Relaxed structures: P-62m TaN(10-11) on Fm-3m HfO2(110)

2 cells of TaN(10-11) on 3 of HfO2(110), with [1-210] along [001]; the film is strained by −0.2% and −3.0% in the plane and +1.1% along its normal. The learned potential PET-MAD placed the film on the substrate, for up to three pairs of terminations. DFT then relaxed up to 6 Å on each side of the interface, with the rest of the substrate held and the rest of the film rigid, and the same atoms of each slab alone.

The strained slab of P-62m TaN(10-11) alone (30 N and 30 Ta atoms), relaxed in r2SCAN+rVV10:
60
Lattice="0 5.0379 0 -10.6871 0 0 0 0 25.6" pbc="T T F"
N -6.222 0.337 6.982
N -0.879 2.856 6.983
Ta -9.935 1.933 7.556
Ta -4.591 4.451 7.556
N -7.857 2.456 7.84
N -2.514 4.975 7.84
Ta -2.381 1.93 7.895
Ta -7.725 4.448 7.895
Ta -5.837 1.934 8.247
Ta -0.494 4.453 8.247
N -9.267 0.352 8.867
N -3.923 2.871 8.867
N -4.772 0.368 9.372
N -10.115 2.887 9.372
Ta -8.285 1.906 9.916
Ta -2.941 4.425 9.916
Ta -0.911 1.908 10.338
N -6.249 2.422 10.338
Ta -6.255 4.427 10.338
N -0.906 4.941 10.338
Ta -4.224 1.905 10.742
Ta -9.568 4.424 10.742
N -7.747 0.361 11.311
N -2.404 2.88 11.311
N -3.205 0.369 11.828
N -8.549 2.887 11.828
Ta -6.733 1.895 12.384
Ta -1.39 4.414 12.384
Ta -10.03 1.915 12.796
N -4.711 2.434 12.8
Ta -4.686 4.434 12.796
N -10.054 4.953 12.8
Ta -2.654 1.898 13.215
Ta -7.997 4.417 13.215
N -6.174 0.346 13.77
N -0.83 2.865 13.77
N -1.649 0.35 14.299
N -6.993 2.869 14.299
Ta -5.177 1.897 14.866
Ta -10.521 4.416 14.866
Ta -8.458 1.905 15.29
N -3.141 2.424 15.271
Ta -3.115 4.424 15.29
N -8.484 4.943 15.271
Ta -1.109 1.895 15.68
Ta -6.453 4.414 15.68
N -4.636 0.345 16.231
N -9.979 2.864 16.231
N -0.125 0.331 16.761
N -5.468 2.85 16.761
Ta -3.532 1.915 17.333
Ta -8.875 4.434 17.333
Ta -7.03 1.923 17.739
Ta -1.686 4.442 17.739
N -1.525 2.456 17.82
N -6.869 4.975 17.82
Ta -10.167 1.916 18.024
Ta -4.823 4.435 18.024
N -3.189 0.314 18.64
N -8.533 2.833 18.64
